Relaxed surfaces of TlGaCl6 (P21212)

Miller indices refer to the conventional cell with roughly a = 6.3 Å, b = 6.0 Å, c = 12.7 Å. A slab's termination, or an adsorbate's site, needn't be the most stable one. Unless it was free, the lattice is the bulk crystal's, which may come from another functional.

A (001) slab (12 Cl, 2 Ga and 2 Tl atoms), relaxed in r2SCAN+rVV10:
16
Lattice="5.9125 0 0 0 6.1688 0 0 0 25.081" pbc="T T F"
Cl 4.704 1.43 7.151
Cl 1.209 4.739 7.151
Ga 0 0 8.128
Cl 1.326 1.077 9.673
Cl 4.586 5.092 9.673
Cl 4.33 2.076 11.482
Cl 1.583 4.093 11.482
Tl 0 0 11.662
Tl 2.956 3.084 13.42
Cl 1.374 1.008 13.599
Cl 4.539 5.16 13.599
Cl 4.283 2.008 15.408
Cl 1.63 4.161 15.408
Ga 2.956 3.084 16.953
Cl 1.747 1.655 17.93
Cl 4.165 4.514 17.93

A (101) slab (24 Cl, 4 Ga and 4 Tl atoms), relaxed in r2SCAN+rVV10:
32
Lattice="5.9125 0 0 0 14.1797 0 0 0 25.4747" pbc="T T F"
Cl 4.278 12.777 6.938
Cl 0.662 4.495 7.698
Cl 4.318 9.543 8.705
Cl 1.561 14.079 8.896
Tl 3.329 12.075 8.98
Cl 4.585 1.949 9.213
Ga 5.722 3.923 9.543
Cl 1.65 7.305 9.75
Cl 1.652 10.775 10.346
Ga 2.99 8.817 10.365
Cl 4.5 5.212 10.702
Tl 0.241 0.709 10.932
Cl 1.439 3.047 10.901
Cl 4.656 12.727 11.054
Cl 4.07 8.84 12.182
Cl 1.602 13.681 12.717
Cl 4.559 1.84 12.758
Cl 1.113 6.682 13.293
Cl 1.7 2.795 14.421
Tl 3.197 0.633 14.542
Cl 4.395 12.475 14.573
Cl 1.544 10.31 14.773
Cl 4.608 4.747 15.129
Ga 0.034 6.704 15.109
Cl 4.606 8.216 15.725
Ga 2.765 11.598 15.931
Cl 1.628 13.572 16.261
Tl 0.372 3.446 16.495
Cl 4.518 1.443 16.579
Cl 1.362 5.979 16.77
Cl 3.618 11.027 17.776
Cl 1.322 2.745 18.537

A (100) slab (24 Cl, 4 Ga and 4 Tl atoms), relaxed in r2SCAN+rVV10:
32
Lattice="5.9125 0 0 0 12.7675 0 0 0 26.5374" pbc="T T F"
Cl 4.718 11.952 7.086
Cl 1.007 5.529 7.348
Cl 4.489 2.867 7.414
Ga 5.819 4.238 8.602
Tl 5.594 0.701 8.664
Cl 1.367 2.508 9.242
Cl 1.452 11.672 9.517
Cl 1.984 7.302 10.3
Cl 4.828 4.873 10.361
Cl 4.321 10.005 10.681
Cl 4.291 1.073 10.809
Ga 3.095 8.368 11.744
Tl 2.777 11.882 11.706
Cl 1.451 1.043 12.716
Cl 1.618 9.806 12.78
Cl 4.377 7.508 13.191
Cl 1.42 5.259 13.347
Cl 4.574 2.962 13.757
Cl 4.407 11.724 13.821
Tl 5.734 0.885 14.832
Ga 0.139 4.399 14.793
Cl 1.334 11.694 15.728
Cl 1.364 2.762 15.857
Cl 4.94 5.466 16.237
Cl 1.871 7.894 16.176
Cl 4.408 1.095 17.02
Cl 4.324 10.259 17.296
Ga 2.862 8.53 17.935
Tl 2.637 12.067 17.873
Cl 1.533 9.901 19.124
Cl 3.964 7.238 19.189
Cl 1.762 0.815 19.452

A (100) slab (24 Cl, 4 Ga and 4 Tl atoms), relaxed in r2SCAN+rVV10:
32
Lattice="6.1688 0 0 0 12.7675 0 0 0 26.0196" pbc="T T F"
Cl 4.982 0.834 6.95
Cl 0.92 7.231 7.143
Cl 4.683 9.919 7.298
Ga 6.03 8.524 8.432
Tl 5.856 12.077 8.523
Cl 1.358 10.24 9.04
Cl 1.525 1.071 9.308
Cl 2.197 5.479 10.03
Cl 5.095 7.872 10.214
Cl 4.471 2.722 10.432
Cl 4.439 11.685 10.601
Tl 2.905 0.871 11.469
Ga 3.274 4.391 11.485
Cl 1.466 11.761 12.437
Cl 1.765 2.978 12.513
Cl 4.555 5.243 12.938
Cl 1.47 7.525 13.082
Cl 4.85 9.79 13.507
Cl 4.55 1.006 13.582
Ga 0.19 8.377 14.535
Tl 5.99 11.896 14.551
Cl 1.355 1.083 15.419
Cl 1.387 10.046 15.588
Cl 2.011 4.896 15.805
Cl 5.281 7.288 15.99
Cl 4.609 11.697 16.711
Cl 4.442 2.528 16.979
Tl 2.772 0.69 17.497
Ga 2.945 4.243 17.588
Cl 1.598 2.849 18.722
Cl 4.005 5.537 18.877
Cl 1.898 11.933 19.07

A (103) slab (36 Cl, 6 Ga and 6 Tl atoms), relaxed in r2SCAN+rVV10 with the first 30 atoms held:
48
Lattice="5.9125 0 0 0 22.4832 0 0 0 30.0842" pbc="T T F"
Tl 0 0.495 11.698
Ga 0 7.575 12.299
Cl 4.687 9.297 12.341
Cl 4.285 17.433 12.404
Cl 4.332 2.313 12.717
Cl 4.537 21.048 12.718
Cl 4.583 5.813 12.952
Cl 1.627 19.209 13.629
Cl 1.375 0.226 13.864
Cl 1.581 3.974 13.863
Cl 1.329 7.589 14.177
Cl 1.225 12.001 14.206
Cl 1.731 15.725 14.24
Ga 2.956 17.447 14.283
Tl 2.956 2.044 14.884
Tl 0 5.572 15.201
Ga 0 12.652 15.802
Cl 4.687 14.375 15.844
Cl 4.285 0.027 15.907
Cl 4.182 18.099 15.878
Cl 4.537 3.643 16.221
Cl 4.332 7.39 16.22
Cl 4.583 10.891 16.455
Cl 1.627 1.803 17.132
Cl 1.375 5.304 17.367
Cl 1.581 9.051 17.367
Cl 1.329 12.667 17.68
Cl 1.731 20.802 17.743
Ga 2.956 0.042 17.786
Tl 2.956 7.122 18.387
Cl 0.574 2.585 7.122
Ga 5.534 2.741 8.997
Cl 3.512 18.875 9.19
Cl 4.45 0.781 9.495
Cl 4.254 4.356 9.496
Cl 1.362 21.287 10.355
Cl 1.242 2.53 10.627
Cl 1.209 6.976 10.674
Tl 2.978 19.503 11.414
Tl 0.022 10.597 18.67
Cl 4.166 0.641 19.411
Cl 4.199 5.086 19.457
Cl 4.318 8.812 19.73
Cl 1.298 3.261 20.588
Cl 1.494 6.836 20.59
Cl 0.556 11.224 20.894
Ga 2.578 4.875 21.087
Cl 3.53 5.032 22.963

A (110) slab (36 Cl, 6 Ga and 6 Tl atoms), relaxed in r2SCAN+rVV10:
48
Lattice="8.5447 0 0 0 12.7675 0 0 0 26.702" pbc="T T F"
Cl 4.369 0.876 7.067
Cl 4.17 9.865 7.277
Cl 8.073 5.532 7.391
Cl 1.369 11.859 8.253
Cl 1.439 2.761 8.619
Tl 4.073 12.089 8.845
Cl 2.309 7.349 9.044
Cl 6.67 2.682 9.067
Ga 8.347 4.299 9.076
Ga 4.066 8.531 9.09
Tl 8.367 0.764 9.226
Cl 6.678 11.66 9.343
Cl 5.988 7.753 9.523
Cl 3.668 10.26 10.599
Cl 3.798 1.087 10.791
Cl 0.002 4.991 11.064
Cl 4.049 5.322 11.477
Cl 0.145 9.868 11.641
Cl 0.297 1.072 11.708
Cl 5.975 11.691 12.972
Cl 5.968 2.844 13.073
Cl 6.664 7.367 13.262
Tl 4.272 0.852 13.351
Ga 4.272 4.371 13.351
Cl 1.881 7.367 13.44
Ga 0 8.32 13.351
Tl 0 11.836 13.351
Cl 2.577 2.844 13.629
Cl 2.57 11.691 13.73
Cl 8.247 1.072 14.994
Cl 8.4 9.868 15.062
Cl 4.495 5.322 15.225
Cl 8.542 4.991 15.638
Cl 4.746 1.087 15.911
Cl 4.877 10.26 16.103
Cl 2.557 7.753 17.179
Cl 1.866 11.66 17.359
Tl 0.177 0.764 17.476
Cl 1.875 2.682 17.635
Ga 0.197 4.299 17.626
Ga 4.478 8.531 17.612
Cl 6.236 7.349 17.658
Tl 4.472 12.089 17.857
Cl 7.106 2.761 18.083
Cl 7.176 11.859 18.45
Cl 0.471 5.532 19.311
Cl 4.374 9.865 19.425
Cl 4.175 0.876 19.635

A (011) slab (24 Cl, 4 Ga and 4 Tl atoms), relaxed in r2SCAN+rVV10 with the first 14 atoms held:
32
Lattice="6.1688 0 0 0 14.0701 0 0 0 25.8383" pbc="T T F"
Ga 3.084 5.232 10.743
Cl 5.16 1.544 10.777
Tl 0 13.279 11.212
Cl 2.006 3.278 11.303
Cl 1.079 10.917 11.582
Cl 4.527 5.573 12.251
Cl 4.093 12.44 12.565
Cl 1.009 0.388 13.273
Cl 1.442 7.254 13.587
Cl 4.163 1.911 14.256
Cl 5.09 9.549 14.535
Tl 3.084 13.619 14.627
Ga 0 7.596 15.095
Cl 2.075 11.284 15.061
Cl 2.809 1.732 6.986
Cl 1.366 9.664 8.21
Cl 4.191 4.46 8.928
Cl 5.094 12.057 9.167
Tl 3.083 2.054 9.315
Ga 6.15 10.083 9.746
Cl 2.081 13.751 9.781
Cl 1.586 6.584 10.112
Cl 4.65 8.753 10.425
Cl 1.566 4.075 15.414
Cl 4.671 6.244 15.726
Ga 3.066 2.744 16.092
Cl 5.166 13.147 16.057
Tl 6.168 10.773 16.524
Cl 2.009 0.771 16.671
Cl 1.107 8.367 16.91
Cl 4.45 3.164 17.628
Cl 5.894 11.095 18.852

A (111) slab (36 Cl, 6 Ga and 6 Tl atoms), relaxed in r2SCAN+rVV10 with the first 21 atoms held:
48
Lattice="8.5447 0 0 4.0912 13.4622 0 0 0 28.4997" pbc="T T F"
Cl 8.321 0.473 11.666
Cl 6.656 7.08 11.972
Cl 10.434 7.008 12.187
Ga 8.545 7.939 12.379
Cl 4.677 0.192 12.506
Cl 4.466 4.468 13.203
Cl 5.953 11.193 13.156
Tl 8.545 11.282 13.496
Cl 8.533 4.308 13.681
Cl 11.137 11.006 13.715
Tl 4.272 12.935 14.049
Cl 1.88 1.426 14.477
Cl 8.404 8.856 14.484
Cl 7.027 1.291 14.881
Ga 8.726 2.817 15.167
Cl 4.594 8.584 15.296
Cl 8.321 12.582 15.714
Cl 2.564 5.726 16.02
Cl 6.343 5.654 16.235
Ga 4.453 6.585 16.427
Cl 4.677 12.301 16.554
Cl 4.145 11.408 7.012
Cl 10.866 8.41 7.865
Cl 8.922 1.579 8.115
Ga 4.062 9.538 8.276
Cl 5.997 8.692 8.407
Cl 9.942 13.061 8.568
Tl 4.124 12.968 9.23
Cl 6.721 12.393 9.587
Cl 4.113 5.764 9.705
Tl 4.282 0.791 10.053
Cl 3.666 10.67 10.27
Cl 5.985 2.809 10.351
Cl 2.645 2.655 10.645
Ga 4.348 4.206 11.107
Cl 8.677 9.947 11.247
Cl 10.386 9.658 17.197
Cl 8.883 3.13 17.252
Cl 4.289 2.395 17.377
Tl 4.474 9.911 17.616
Tl 8.725 11.385 17.922
Cl 7.135 9.461 17.952
Cl 4.348 7.414 18.534
Cl 10.424 13.187 18.694
Ga 4.627 1.223 19.105
Cl 7.147 12.999 19.231
Cl 4.253 10.85 19.822
Cl 4.89 2.084 21.01

A (112) slab (36 Cl, 6 Ga and 6 Tl atoms), relaxed in r2SCAN+rVV10 with the first 26 atoms held:
48
Lattice="8.5447 0 0 -0.3623 15.3587 0 0 0 29.0927" pbc="T T F"
Cl 1.517 4.868 11.675
Cl 8.17 7.859 11.666
Cl 6.665 4.631 12.029
Cl 3.868 2.317 12.26
Ga 8.364 6.028 12.707
Cl 0.223 1.825 12.997
Cl 5.59 14.638 12.974
Tl 8.182 14.634 13.327
Cl 2.23 14.31 13.464
Cl 8.041 12.034 13.64
Tl 4.272 0.724 14.295
Cl 2.202 8.61 14.297
Cl 4.232 11.557 14.352
Cl 5.98 8.484 14.485
Cl 0.012 5.766 14.796
Ga 4.091 9.331 14.915
Cl 5.971 2.495 15.223
Cl 4.079 5.486 15.215
Cl 2.574 2.258 15.577
Cl 7.959 15.303 15.808
Ga 4.272 3.655 16.255
Cl 1.499 12.265 16.523
Cl 4.314 14.811 16.545
Tl 4.091 12.262 16.875
Cl 6.683 11.938 17.013
Cl 3.95 9.661 17.188
Cl 4.082 1.02 7.128
Cl 1.504 13.524 7.352
Cl 5.185 13.142 7.69
Ga 3.41 14.273 7.888
Cl 1.366 2.335 9.042
Cl 4.492 4.302 9.12
Tl 4.081 2.021 9.647
Cl 6.7 1.393 9.857
Cl 3.261 14.911 10.121
Cl 6.634 10.858 10.555
Tl 8.333 3.062 10.81
Cl -0.217 13.972 10.813
Cl 1.809 11.065 11.058
Ga -0.174 11.728 11.375
Tl -0.188 13.674 17.707
Cl 8.364 2.681 18.259
Cl 4.448 3.498 18.356
Cl 1.532 15.192 18.93
Cl 3.893 12.604 19.271
Cl 6.798 14.839 19.407
Ga 0.183 1.166 19.69
Cl 0.418 1.563 21.743

A (113) slab (48 Cl, 8 Ga and 8 Tl atoms), relaxed in r2SCAN+rVV10 with the first 20 atoms held:
64
Lattice="8.5447 0 0 3.7289 18.0829 0 0 0 26.5004" pbc="T T F"
Cl 4.232 2.212 10.96
Ga 7.82 18.001 11.075
Ga 8.001 12.173 11.276
Tl 3.91 6.661 11.793
Cl 5.608 8.215 13.05
Cl 7.959 5.599 13.123
Cl 1.499 2.48 13.228
Cl 8.194 11.506 13.273
Cl 10.385 14.392 13.341
Cl 2.212 7.913 13.351
Cl 7.679 17.879 13.369
Cl 5.618 14.232 13.501
Cl 6.683 2.063 13.644
Tl 4.091 2.407 13.572
Cl 3.717 11.149 13.628
Cl 4.314 4.972 13.749
Cl 3.87 17.272 13.974
Ga 3.729 14.978 14.089
Ga 3.91 9.15 14.289
Tl 8.364 3.638 14.806
Cl 9.511 9.451 6.932
Cl 3.222 6.513 6.993
Cl 6.363 2.491 7.137
Cl 4.183 11.004 7.263
Cl 1.611 2.302 7.36
Tl 3.684 8.733 7.577
Cl 6.354 8.061 7.721
Cl 8.746 15.873 7.682
Ga 8.243 2.94 7.99
Cl 8.387 5.266 7.984
Cl 11.966 17.529 7.961
Ga 10.588 16.079 8.705
Tl 7.99 9.565 8.859
Cl 11.502 14.418 9.677
Cl 9.655 11.295 9.995
Cl 6.125 17.295 10.085
Cl 5.596 5.477 10.219
Cl 3.484 8.673 10.202
Cl 6.317 10.997 10.21
Cl 8.064 2.757 10.275
Tl 8.182 5.386 10.559
Cl 2.233 5.053 10.661
Cl 8.483 7.962 10.802
Cl 7.746 14.21 10.767
Cl 9.892 17.354 10.787
Cl 8.13 8.279 15.846
Cl 9.601 17.258 15.77
Cl 1.54 5.247 16.008
Cl 3.987 2.377 16.156
Cl 4.089 8.593 16.323
Cl 6.729 4.992 16.384
Cl 3.565 14.797 16.367
Cl 10.082 11.602 16.501
Cl 6.427 12.065 16.557
Tl 3.743 17.406 16.64
Cl 8.733 1.944 16.723
Ga 8.392 6.481 16.938
Cl 6.245 16.922 16.884
Ga 8.373 12.723 16.964
Tl 4.702 0.201 17.584
Cl 8.656 14.51 18.073
Cl 11.109 17.605 18.807
Cl 8.616 6.505 19.039
Cl 4.08 1.036 19.667

A (001) slab (24 Cl, 4 Ga and 4 Tl atoms), relaxed in r2SCAN+rVV10 with the first 18 atoms held:
32
Lattice="5.9125 0 0 0 6.1688 0 0 0 37.8486" pbc="T T F"
Tl 0 0 11.669
Tl 2.956 3.084 13.412
Cl 1.375 1.009 13.605
Cl 4.537 5.16 13.605
Cl 4.285 2.006 15.4
Cl 1.627 4.163 15.4
Ga 2.956 3.084 16.938
Cl 1.731 1.642 17.881
Cl 4.182 4.527 17.881
Cl 4.687 1.442 19.968
Cl 1.225 4.727 19.968
Ga 0 0 20.911
Cl 1.329 1.079 22.449
Cl 4.583 5.09 22.449
Cl 4.332 2.075 24.244
Cl 1.581 4.093 24.244
Tl 0 0 24.437
Tl 2.956 3.084 26.18
Cl 4.704 1.431 7.157
Cl 1.208 4.737 7.157
Ga 0 0 8.133
Cl 1.325 1.075 9.681
Cl 4.588 5.094 9.681
Cl 4.333 2.076 11.475
Cl 1.579 4.093 11.475
Cl 1.377 1.008 26.374
Cl 4.535 5.16 26.374
Cl 4.281 2.01 28.168
Cl 1.632 4.159 28.168
Ga 2.956 3.084 29.715
Cl 1.748 1.653 30.692
Cl 4.165 4.516 30.692
